Relaxed structures: Im-3m Li(100) on P6222 NbSi2(10-10)

8 cells of Li(100) on 3 of NbSi2(10-10), with [01-1] along [1-210]; the film is strained by +0.4% and −2.6% in the plane and +2.3% along its normal. The learned potential PET-MAD placed the film on the substrate, for up to three pairs of terminations. DFT then relaxed up to 6 Å on each side of the interface, with the rest of the substrate held and the rest of the film rigid, and the same atoms of each slab alone.

The interface (Li56Nb27Si54), relaxed in r2SCAN+rVV10:
137
Lattice="4.7846 0 0 0 19.7267 0 0 0 36" pbc="T T F"
Nb 4.781 2.188 6.563
Nb 4.781 8.763 6.563
Nb 4.781 15.339 6.563
Si 3.651 4.39 6.967
Si 1.13 6.562 6.958
Si 3.651 10.966 6.967
Si 1.13 13.138 6.958
Si 3.651 17.541 6.967
Si 1.13 19.713 6.958
Si 2.389 2.19 7.598
Si 2.389 8.765 7.598
Si 2.389 15.341 7.598
Nb 3.605 0.016 8.388
Nb 1.181 4.37 8.386
Nb 3.605 6.592 8.388
Nb 1.181 10.946 8.386
Nb 3.605 13.168 8.388
Nb 1.181 17.522 8.386
Si 0.003 2.193 9.183
Si 0.003 8.768 9.183
Si 0.003 15.344 9.183
Si 1.157 0.003 9.759
Si 3.627 4.379 9.759
Si 1.157 6.578 9.759
Si 3.627 10.955 9.759
Si 1.157 13.154 9.759
Si 3.627 17.53 9.759
Nb 2.391 2.191 10.467
Nb 2.391 8.767 10.467
Nb 2.391 15.342 10.467
Si 1.134 4.39 11.085
Si 3.652 6.57 11.089
Si 1.134 10.966 11.085
Si 3.652 13.145 11.089
Si 1.134 17.542 11.085
Si 3.652 19.721 11.089
Si 0 2.192 11.751
Si 0 8.767 11.751
Si 0 15.343 11.751
Nb 1.196 0 12.507
Nb 3.588 4.384 12.507
Nb 1.196 6.576 12.507
Nb 3.588 10.959 12.507
Nb 1.196 13.151 12.507
Nb 3.588 17.535 12.507
Si 2.397 2.189 13.241
Si 2.392 8.767 13.238
Si 2.39 15.346 13.252
Si 3.534 6.562 13.944
Si 1.254 10.97 13.925
Si 3.537 13.148 13.92
Si 1.249 17.545 13.946
Si 3.532 19.71 13.947
Si 1.256 4.39 13.95
Nb 0.003 2.19 14.522
Nb 0.001 8.761 14.52
Nb 4.783 15.348 14.537
Si 1.252 0.007 15.28
Si 3.543 4.371 15.292
Si 1.263 6.579 15.275
Si 3.524 10.943 15.259
Si 1.275 13.179 15.257
Si 3.524 17.509 15.287
Si 2.398 2.185 15.798
Si 2.385 8.766 15.805
Si 2.39 15.348 15.834
Nb 1.183 10.987 16.61
Nb 3.63 13.145 16.593
Nb 1.207 4.381 16.699
Nb 3.609 6.572 16.7
Nb 1.172 17.545 16.681
Nb 3.593 19.694 16.654
Si 0.01 2.169 17.229
Si 4.747 8.838 17.22
Si 4.768 15.329 17.354
Si 1.241 6.716 17.948
Si 1.246 0.071 18.086
Si 3.517 4.255 18.087
Si 3.465 10.985 18.111
Si 1.438 13.127 18.098
Si 3.537 17.431 18.108
Li 2.431 2.131 18.329
Li 2.382 8.819 18.38
Li 2.317 15.341 18.448
Li 4.006 13.178 19.402
Li 1.216 10.979 19.514
Li 4.666 8.092 19.643
Li 3.512 19.503 19.641
Li 2.836 6.172 19.689
Li 1.363 17.782 19.744
Li 0.216 2.003 19.84
Li 0.387 5.081 19.789
Li 4.082 16.03 20.406
Li 2.637 3.547 20.599
Li 1.623 13.62 20.778
Li 3.772 10.653 20.89
Li 1.93 8.391 21.221
Li 1.883 0.926 22.08
Li 4.267 18.381 22.337
Li 1.835 16.005 22.43
Li 4.528 3.448 22.484
Li 1.859 5.804 22.481
Li 4.112 13.439 22.502
Li 4.294 8.243 22.617
Li 1.592 10.997 22.574
Li 4.247 1.03 24.286
Li 1.854 3.496 24.286
Li 4.247 5.962 24.286
Li 1.854 8.428 24.286
Li 4.247 10.894 24.286
Li 1.854 13.36 24.286
Li 4.247 15.825 24.286
Li 1.854 18.291 24.286
Li 1.851 1.034 26.009
Li 4.243 3.499 26.009
Li 1.851 5.965 26.009
Li 4.243 8.431 26.009
Li 1.851 10.897 26.009
Li 4.243 13.363 26.009
Li 1.851 15.829 26.009
Li 4.243 18.294 26.009
Li 4.242 1.039 27.735
Li 1.85 3.505 27.735
Li 4.242 5.97 27.735
Li 1.85 8.436 27.735
Li 4.242 10.902 27.735
Li 1.85 13.368 27.735
Li 4.242 15.834 27.735
Li 1.85 18.299 27.735
Li 1.847 1.042 29.623
Li 4.239 3.507 29.623
Li 1.847 5.973 29.623
Li 4.239 8.439 29.623
Li 1.847 10.905 29.623
Li 4.239 13.371 29.623
Li 1.847 15.837 29.623
Li 4.239 18.302 29.623

The strained slab of Im-3m Li(100) alone (Li56), relaxed in r2SCAN+rVV10:
56
Lattice="4.7846 0 0 0 19.7267 0 0 0 24" pbc="T T F"
Li 1.884 1.044 6.617
Li 4.277 3.512 6.62
Li 1.885 5.976 6.627
Li 4.275 8.438 6.629
Li 1.88 10.899 6.617
Li 4.275 13.38 6.609
Li 1.885 15.854 6.62
Li 4.277 18.31 6.624
Li 4.279 1.047 8.482
Li 1.886 3.502 8.482
Li 4.279 5.97 8.485
Li 1.885 8.44 8.484
Li 4.274 10.914 8.476
Li 1.884 13.371 8.471
Li 4.279 15.836 8.476
Li 1.886 18.31 8.482
Li 1.888 1.038 10.237
Li 4.279 3.506 10.236
Li 1.889 5.969 10.233
Li 4.279 8.44 10.23
Li 1.885 10.904 10.229
Li 4.277 13.372 10.23
Li 1.888 15.834 10.228
Li 4.279 18.297 10.232
Li 4.281 1.036 11.989
Li 1.889 3.502 11.989
Li 4.281 5.968 11.989
Li 1.889 8.434 11.989
Li 4.281 10.9 11.989
Li 1.889 13.366 11.989
Li 4.281 15.832 11.989
Li 1.889 18.297 11.989
Li 1.885 1.04 13.712
Li 4.278 3.505 13.712
Li 1.885 5.971 13.712
Li 4.278 8.437 13.712
Li 1.885 10.903 13.712
Li 4.278 13.369 13.712
Li 1.885 15.835 13.712
Li 4.278 18.3 13.712
Li 4.277 1.045 15.437
Li 1.885 3.51 15.437
Li 4.277 5.976 15.437
Li 1.885 8.442 15.437
Li 4.277 10.908 15.437
Li 1.885 13.374 15.437
Li 4.277 15.84 15.437
Li 1.885 18.305 15.437
Li 1.881 1.048 17.325
Li 4.274 3.513 17.325
Li 1.881 5.979 17.325
Li 4.274 8.445 17.325
Li 1.881 10.911 17.325
Li 4.274 13.377 17.325
Li 1.881 15.843 17.325
Li 4.274 18.308 17.325

The interface (Li56Nb27Si54), relaxed in r2SCAN+rVV10:
137
Lattice="4.7846 0 0 0 19.7267 0 0 0 35.84" pbc="T T F"
Si 1.038 0.24 6.635
Si 3.747 4.141 6.639
Si 1.038 6.815 6.635
Si 3.747 10.717 6.639
Si 1.038 13.391 6.635
Si 3.747 17.292 6.639
Si 2.395 2.189 7.04
Si 2.395 8.764 7.04
Si 2.395 15.34 7.04
Nb 1.241 4.4 7.756
Nb 3.549 6.554 7.757
Nb 1.241 10.975 7.756
Nb 3.549 13.13 7.757
Nb 1.241 17.551 7.756
Nb 3.549 19.705 7.757
Si 0.004 2.189 8.358
Si 0.004 8.765 8.358
Si 0.004 15.34 8.358
Si 3.656 4.407 9.196
Si 1.129 6.551 9.191
Si 3.656 10.983 9.196
Si 1.129 13.127 9.191
Si 3.656 17.558 9.196
Si 1.129 19.703 9.191
Nb 2.393 2.191 9.815
Nb 2.393 8.767 9.815
Nb 2.393 15.342 9.815
Si 3.642 0.017 10.461
Si 1.143 4.366 10.459
Si 3.642 6.593 10.461
Si 1.143 10.941 10.459
Si 3.642 13.168 10.461
Si 1.143 17.517 10.459
Si 0.001 2.192 11.079
Si 0.001 8.768 11.079
Si 0.001 15.343 11.079
Nb 1.196 0 11.861
Nb 3.588 4.384 11.861
Nb 1.196 6.576 11.861
Nb 3.588 10.959 11.861
Nb 1.196 13.151 11.861
Nb 3.588 17.535 11.861
Si 2.395 2.191 12.612
Si 2.395 8.762 12.585
Si 2.389 15.348 12.591
Si 1.243 4.384 13.278
Si 3.527 6.567 13.291
Si 1.247 10.954 13.261
Si 3.531 13.159 13.276
Si 1.252 17.54 13.289
Si 3.542 19.723 13.279
Nb 0.004 2.186 13.94
Nb 0.001 8.76 13.913
Nb 4.782 15.348 13.919
Si 1.277 0.008 14.611
Si 3.515 4.371 14.604
Si 1.253 6.575 14.601
Si 3.522 10.957 14.556
Si 1.257 13.16 14.573
Si 3.525 17.531 14.597
Si 2.398 2.189 15.232
Si 2.39 8.749 15.174
Si 2.385 15.352 15.189
Nb 1.188 10.92 15.942
Nb 3.635 0.022 15.975
Nb 1.163 4.358 15.965
Nb 3.578 6.596 16.029
Nb 3.573 13.193 16.001
Nb 1.187 17.51 16.023
Si 0.014 8.772 16.852
Si 4.77 15.351 16.901
Si 0.031 2.177 16.992
Si 3.467 10.905 17.151
Si 1.256 13.151 17.224
Si 1.414 0.032 17.323
Si 3.404 4.326 17.281
Si 1.211 6.617 17.349
Si 3.542 17.462 17.298
Nb 2.407 8.79 17.893
Nb 2.374 15.3 17.922
Nb 2.425 2.182 18.02
Li 0.534 4.444 18.802
Li 0.367 10.668 18.827
Li 4.281 19.496 18.828
Li 3.005 6.153 19.067
Li 2.559 12.15 19.137
Li 4.679 13.905 19.108
Li 1.875 17.901 19.093
Li 0.086 8.088 19.366
Li 4.439 16.544 19.801
Li 0.053 2.117 20.205
Li 2.173 0.388 20.458
Li 2.736 3.932 20.538
Li 2.697 9.646 20.695
Li 2.3 14.411 20.804
Li 0.836 6.379 20.903
Li 0.178 11.98 21.184
Li 2.329 17.078 21.967
Li 4.721 19.204 22.089
Li 3.014 6.998 22.16
Li 0.341 9.287 22.271
Li 4.756 14.658 22.309
Li 0.202 4.267 22.391
Li 2.556 2.032 22.488
Li 2.58 11.964 22.548
Li 0.181 2.046 24.155
Li 2.574 4.512 24.155
Li 0.181 6.978 24.155
Li 2.574 9.444 24.155
Li 0.181 11.91 24.155
Li 2.574 14.376 24.155
Li 0.181 16.841 24.155
Li 2.574 19.307 24.155
Li 2.57 2.05 25.878
Li 0.178 4.515 25.878
Li 2.57 6.981 25.878
Li 0.178 9.447 25.878
Li 2.57 11.913 25.878
Li 0.178 14.379 25.878
Li 2.57 16.845 25.878
Li 0.178 19.311 25.878
Li 0.177 2.055 27.604
Li 2.57 4.521 27.604
Li 0.177 6.986 27.604
Li 2.57 9.452 27.604
Li 0.177 11.918 27.604
Li 2.57 14.384 27.604
Li 0.177 16.85 27.604
Li 2.57 19.316 27.604
Li 2.566 2.058 29.492
Li 0.174 4.524 29.492
Li 2.566 6.989 29.492
Li 0.174 9.455 29.492
Li 2.566 11.921 29.492
Li 0.174 14.387 29.492
Li 2.566 16.853 29.492
Li 0.174 19.319 29.492

The interface (Li56Nb27Si54), relaxed in r2SCAN+rVV10:
137
Lattice="4.7846 0 0 0 19.7267 0 0 0 38.4" pbc="T T F"
Si 2.398 2.194 7.67
Si 2.398 8.77 7.67
Si 2.398 15.345 7.67
Nb 1.26 4.39 8.346
Nb 3.525 6.571 8.345
Nb 1.26 10.966 8.346
Nb 3.525 13.146 8.345
Nb 1.26 17.542 8.346
Nb 3.525 19.722 8.345
Si 0.001 2.194 9.016
Si 0.001 8.77 9.016
Si 0.001 15.345 9.016
Si 1.131 0.041 9.588
Si 3.649 4.344 9.591
Si 1.131 6.616 9.588
Si 3.649 10.92 9.591
Si 1.131 13.192 9.588
Si 3.649 17.495 9.591
Nb 2.39 2.193 10.399
Nb 2.39 8.768 10.399
Nb 2.39 15.344 10.399
Si 1.14 4.407 10.98
Si 3.647 6.554 10.98
Si 1.14 10.983 10.98
Si 3.647 13.13 10.98
Si 1.14 17.559 10.98
Si 3.647 19.706 10.98
Si 4.782 2.191 11.631
Si 4.782 8.766 11.631
Si 4.782 15.342 11.631
Nb 1.196 0 12.421
Nb 3.59 4.386 12.421
Nb 1.196 6.576 12.421
Nb 3.59 10.962 12.421
Nb 1.196 13.151 12.421
Nb 3.59 17.537 12.421
Si 2.392 2.192 13.158
Si 2.392 8.767 13.158
Si 2.392 15.343 13.158
Si 3.532 0 13.816
Si 1.253 4.384 13.816
Si 3.532 6.576 13.816
Si 1.253 10.959 13.816
Si 3.532 13.151 13.816
Si 1.253 17.535 13.816
Nb 0.005 2.196 14.492
Nb 0.004 8.762 14.505
Nb 0 15.333 14.494
Si 3.543 4.396 15.113
Si 3.538 10.981 15.102
Si 3.53 17.526 15.135
Si 1.256 19.712 15.102
Si 1.251 6.558 15.156
Si 1.251 13.144 15.165
Si 2.4 2.188 15.738
Si 2.397 8.763 15.786
Si 2.392 15.336 15.803
Nb 3.58 0 16.538
Nb 1.203 17.528 16.524
Nb 1.244 4.357 16.614
Nb 3.594 6.577 16.555
Nb 1.229 10.974 16.617
Nb 3.583 13.157 16.582
Si 4.774 2.145 17.378
Si 0.05 8.725 17.369
Si 4.754 15.365 17.377
Si 3.632 10.856 17.709
Si 3.647 4.328 17.8
Si 1.242 19.719 17.781
Si 3.625 17.528 17.935
Si 1.163 6.539 18.029
Si 1.1 13.159 18.112
Nb 2.374 2.162 18.46
Nb 2.423 8.728 18.52
Nb 2.352 15.394 18.531
Si 1.048 17.631 19.21
Si 3.671 6.548 19.272
Si 3.588 13.227 19.319
Si 1.889 4.496 19.452
Si 2.041 11.109 19.48
Li 4.397 0.767 19.912
Li 4.696 9.674 19.877
Si 1.954 0.034 20.131
Li 0.047 15.427 20.156
Li 4.299 4.143 20.447
Li 1.302 6.766 20.536
Li 3.348 17.661 20.498
Li 1.182 13.081 20.686
Li 1.918 2.392 21.169
Li 3.811 11.83 21.554
Li 3.882 7.557 21.703
Li 1.884 9.704 21.717
Li 2.746 14.905 21.707
Li 0.836 17.656 21.777
Li 2.101 4.833 22.236
Li 2.518 0.061 22.576
Li 4.498 2.271 22.719
Li 0.132 14.74 23.624
Li 4.483 9.787 23.811
Li 2.041 12.264 23.817
Li 4.545 5.054 23.874
Li 1.966 7.452 23.878
Li 2.611 17.033 23.905
Li 0.041 19.472 24.102
Li 2.185 2.516 24.25
Li 4.646 2.41 25.814
Li 2.253 4.876 25.814
Li 4.646 7.342 25.814
Li 2.253 9.807 25.814
Li 4.646 12.273 25.814
Li 2.253 14.739 25.814
Li 4.646 17.205 25.814
Li 2.253 19.671 25.814
Li 2.25 2.413 27.537
Li 4.643 4.879 27.537
Li 2.25 7.345 27.537
Li 4.643 9.811 27.537
Li 2.25 12.276 27.537
Li 4.643 14.742 27.537
Li 2.25 17.208 27.537
Li 4.643 19.674 27.537
Li 4.642 2.418 29.262
Li 2.249 4.884 29.262
Li 4.642 7.35 29.262
Li 2.249 9.816 29.262
Li 4.642 12.281 29.262
Li 2.249 14.747 29.262
Li 4.642 17.213 29.262
Li 2.249 19.679 29.262
Li 2.246 2.421 31.15
Li 4.638 4.887 31.15
Li 2.246 7.353 31.15
Li 4.638 9.819 31.15
Li 2.246 12.284 31.15
Li 4.638 14.75 31.15
Li 2.246 17.216 31.15
Li 4.638 19.682 31.15
